Relaxed structures: P-6m2 WN(10-10) on I4/mmm WSi2(001)

5 cells of WN(10-10) on 4 of WSi2(001), with [1-21-6] along [100]; the film is strained by +0.7% and −0.8% in the plane and +0.3% along its normal. The learned potential PET-MAD placed the film on the substrate, for up to three pairs of terminations. DFT then relaxed up to 6 Å on each side of the interface, with the rest of the substrate held and the rest of the film rigid, and the same atoms of each slab alone.

The interface (25 N, 24 Si and 37 W atoms), relaxed in r2SCAN+rVV10:
86
Lattice="6.4072 0 0 0 6.4072 0 0 0 35.84" pbc="T T F"
Si 1.607 1.6 6.563
Si 4.811 1.6 6.563
Si 1.607 4.804 6.563
Si 4.811 4.804 6.563
W 0.003 3.203 7.84
W 3.206 3.203 7.84
W 0.003 6.407 7.84
W 3.206 6.407 7.84
Si 1.605 1.6 9.09
Si 4.809 1.6 9.09
Si 1.605 4.804 9.09
Si 4.809 4.804 9.09
Si 0.001 3.203 10.395
Si 3.205 3.203 10.395
Si 0.001 6.406 10.395
Si 3.205 6.406 10.395
W 1.602 1.602 11.685
W 4.805 1.602 11.685
W 1.602 4.805 11.685
W 4.805 4.805 11.685
Si 6.398 0.005 12.992
Si 0.01 3.199 12.992
Si 3.196 3.208 12.995
Si 3.212 6.403 12.995
Si 1.627 1.562 14.301
Si 4.782 1.64 14.301
Si 1.597 4.824 14.287
Si 4.811 4.786 14.287
W 6.321 0.011 15.567
W 0.089 3.19 15.567
W 3.181 3.243 15.556
W 3.228 6.367 15.556
Si 1.634 1.509 16.86
Si 4.776 1.693 16.86
Si 4.94 4.656 16.898
Si 1.47 4.953 16.898
N 5.076 4.246 18.681
N 1.336 5.361 18.68
N 3.863 0.285 18.86
N 0.003 1.599 18.906
N 2.55 2.914 18.859
W 1.938 0.974 19.467
W 4.476 2.225 19.466
W 0.65 3.482 19.54
W 5.764 6.124 19.541
W 3.206 4.803 19.607
N 0.683 0.302 21.181
N 3.206 1.6 21.196
N 5.73 2.898 21.18
N 1.875 4.155 21.212
N 4.538 5.452 21.212
W 5.143 0.955 21.966
W 1.267 2.245 21.966
W 3.82 3.544 21.978
W 0.002 4.803 21.983
W 2.591 6.062 21.978
N 3.846 0.318 23.629
N 0.002 1.599 23.629
N 2.564 2.881 23.629
N 5.127 4.162 23.629
N 1.283 5.444 23.629
W 1.928 0.961 24.45
W 4.491 2.243 24.45
W 0.646 3.524 24.45
W 3.209 4.805 24.45
W 5.772 6.087 24.45
N 0.648 0.324 26.089
N 3.211 1.605 26.089
N 5.774 2.886 26.089
N 1.929 4.168 26.089
N 4.492 5.449 26.089
W 5.136 0.965 26.931
W 1.291 2.247 26.931
W 3.854 3.528 26.931
W 0.01 4.81 26.931
W 2.573 6.091 26.931
N 3.85 0.324 28.588
N 0.006 1.605 28.588
N 2.569 2.887 28.588
N 5.132 4.168 28.588
N 1.288 5.45 28.588
W 1.928 0.964 29.299
W 4.491 2.245 29.299
W 0.647 3.527 29.299
W 3.21 4.808 29.299
W 5.773 6.09 29.299

The strained slab of P-6m2 WN(10-10) alone (25 N and 25 W atoms), relaxed in r2SCAN+rVV10:
50
Lattice="6.4072 0 0 0 6.4072 0 0 0 24" pbc="T T F"
N 3.838 0.321 6.75
N 6.401 1.603 6.75
N 2.557 2.884 6.75
N 5.12 4.165 6.75
N 1.275 5.447 6.75
W 1.916 0.962 7.461
W 4.479 2.244 7.461
W 0.634 3.525 7.461
W 3.197 4.806 7.461
W 5.76 6.088 7.461
N 0.635 0.322 9.118
N 3.198 1.603 9.118
N 5.761 2.884 9.118
N 1.916 4.166 9.118
N 4.479 5.447 9.118
W 5.119 0.962 9.893
W 1.274 2.243 9.893
W 3.837 3.525 9.893
W 6.4 4.806 9.893
W 2.556 6.088 9.893
N 3.836 0.32 11.552
N 6.399 1.601 11.552
N 2.555 2.883 11.552
N 5.118 4.164 11.552
N 1.274 5.446 11.552
W 1.918 0.963 12.373
W 4.481 2.244 12.373
W 0.637 3.526 12.373
W 3.2 4.807 12.373
W 5.762 6.089 12.373
N 0.638 0.326 14.011
N 3.201 1.607 14.011
N 5.764 2.888 14.011
N 1.92 4.17 14.011
N 4.482 5.451 14.011
W 5.126 0.967 14.854
W 1.282 2.249 14.854
W 3.845 3.53 14.854
W 0 4.812 14.854
W 2.563 6.093 14.854
N 3.841 0.326 16.51
N 6.404 1.607 16.51
N 2.559 2.889 16.51
N 5.122 4.17 16.51
N 1.278 5.452 16.51
W 1.919 0.966 17.222
W 4.482 2.247 17.222
W 0.637 3.529 17.222
W 3.2 4.81 17.222
W 5.763 6.092 17.222
